Relaxed structures from a DFT study of Al on Os's site paired with one Os vacancy in Os2Al3 (I4/mmm)

They can include metastable forms and reference structures, such as a clean host or a free molecule. Learned potentials proposed many of the starting structures, and made any amorphous part.

A periodic cell (Al76Os48), relaxed in r2SCAN:
124
Lattice="7.7646 -7.7646 7.086 7.7646 7.7646 7.086 -7.7646 7.7646 7.086" pbc="T T T"
Os 1.528 1.541 1.525
Os 1.514 -1.515 1.558
Al 4.673 -1.562 4.299
Al 1.508 -1.506 4.3
Al 1.624 1.474 4.259
Al 4.655 1.57 4.32
Al 4.648 4.636 4.319
Al -1.552 4.663 4.286
Os 3.087 -3.089 5.555
Os 3.123 -0.012 5.568
Os -0.03 0.114 5.581
Os 3.025 3.104 5.571
Al 0.044 2.95 5.683
Al 4.666 -1.567 7.082
Al 7.759 -1.567 7.082
Al 1.548 -1.534 7.077
Al 1.672 1.43 7.148
Al 4.657 1.539 7.093
Al 7.767 1.54 7.093
Al 4.656 4.688 7.098
Al 7.767 4.688 7.098
Al -4.753 4.757 7.138
Al 1.647 4.757 7.138
Al 4.622 7.724 7.054
Al -4.675 7.764 7.089
Al -1.552 7.773 7.096
Al 1.57 7.764 7.089
Al -1.552 4.785 7.157
Os 6.212 -6.211 8.354
Os 0.015 3.101 8.465
Os 3.135 -3.127 8.631
Os 6.212 -3.136 8.581
Os 9.288 -3.127 8.631
Os 0.019 -0.019 8.632
Os 3.132 -0.025 8.629
Os 6.212 -0.006 8.604
Os 9.292 -0.024 8.629
Os 3.112 3.112 8.593
Os 6.212 3.116 8.592
Os 9.311 3.112 8.593
Os -3.111 6.217 8.601
Os 0.006 6.217 8.601
Os 3.145 6.25 8.644
Os 6.212 6.256 8.612
Os -3.11 9.322 8.595
Os 0.005 9.322 8.595
Os 3.131 9.305 8.611
Al 7.672 -4.755 9.799
Al -1.553 4.63 9.835
Al 4.683 -1.565 9.861
Al 7.741 -1.565 9.861
Al -1.553 1.574 9.861
Al 1.565 1.561 9.863
Al 4.672 1.561 9.866
Al 7.752 1.561 9.866
Al 1.571 4.671 9.861
Al 4.678 4.673 9.873
Al 7.745 4.673 9.873
Al -4.632 7.751 9.853
Al -1.552 7.781 9.866
Al 1.527 7.751 9.853
Al 4.78 7.882 9.91
Al 7.643 7.882 9.91
Al 3.035 9.239 11.345
Al 3.101 -3.087 11.352
Al 9.323 -3.087 11.352
Al 3.123 -0.003 11.387
Al 6.212 -0.003 11.41
Al 9.301 -0.003 11.387
Al 12.425 -0.002 11.374
Al 0.02 3.114 11.397
Al 3.118 3.114 11.392
Al 6.212 3.114 11.414
Al 9.306 3.115 11.392
Al 12.404 3.115 11.397
Al -0.014 6.203 11.385
Al 6.212 6.248 11.435
Al 3.151 6.258 11.386
Al 0.004 9.334 11.406
Al 0.011 12.401 11.405
Os 1.565 -1.558 12.641
Os 10.859 -1.558 12.641
Os -1.553 1.562 12.601
Os 1.565 1.551 12.637
Os 10.859 1.551 12.638
Os -1.553 4.651 12.636
Os 1.572 4.675 12.641
Os 4.664 -1.596 12.661
Os 7.761 -1.596 12.661
Os 4.659 1.553 12.667
Os 7.764 1.553 12.667
Os 4.659 4.674 12.665
Os 7.764 4.675 12.665
Os -1.552 7.77 12.656
Os 1.536 7.753 12.654
Os 4.689 7.879 12.667
Os -1.553 10.87 12.684
Os 1.635 10.869 12.657
Al 4.615 10.715 12.769
Al 0.057 3.141 14.127
Al 12.367 3.142 14.127
Al 0.037 15.488 14.14
Al 3.085 3.109 14.175
Al 6.212 3.114 14.178
Al 9.338 3.11 14.175
Al 3.111 6.23 14.163
Al 6.212 6.203 14.192
Al 2.988 9.195 14.234
Al 6.212 9.156 14.292
Os 4.644 10.866 15.551
Os 4.648 4.657 15.684
Os 7.776 4.657 15.684
Os 4.64 7.746 15.718
Al 12.517 3.01 16.885
Al 3.095 3.1 16.939
Al 6.212 3.109 16.941
Al 9.329 3.101 16.939
Al 3.094 9.326 16.949
Al 3.089 12.436 16.947
Al 3.099 6.197 16.954
Al 6.212 6.186 16.965
Al 9.325 6.197 16.954
Al 7.763 7.763 18.46
Os 6.212 6.197 19.728
